Relaxed crystal structures

Ti12Ge6Si6B (Pm), no spin, relaxed in r2SCAN:
{"group": "Pm", "cell": {"a": 5.023, "b": 11.282, "c": 6.63, "beta": 90.23}, "sites": [["Ti", "1a", 0.126, 0, 0.1672], ["Ti", "2c", 0.1228, 0.3348, 0.1778], ["Ti", "2c", 0.8753, 0.1864, 0.8457], ["Ti", "1b", 0.8685, 0.5, 0.8397], ["Ti", "1a", 0.3552, 0, 0.7057], ["Ti", "2c", 0.3624, 0.3342, 0.6973], ["Ti", "2c", 0.6403, 0.1693, 0.3187], ["Ti", "1b", 0.6352, 0.5, 0.3233], ["Ge", "1a", 0.8284, 0, 0.5487], ["Ge", "2c", 0.8366, 0.3365, 0.5528], ["Ge", "2c", 0.1665, 0.1681, 0.4558], ["Ge", "1b", 0.1627, 0.5, 0.4592], ["Si", "1a", 0.6357, 0, 0.0532], ["Si", "2c", 0.6361, 0.3393, 0.0571], ["Si", "2c", 0.3659, 0.1729, 0.9704], ["Si", "1b", 0.3512, 0.5, 0.966], ["B", "1a", 0.9254, 0, 0.8483]]}
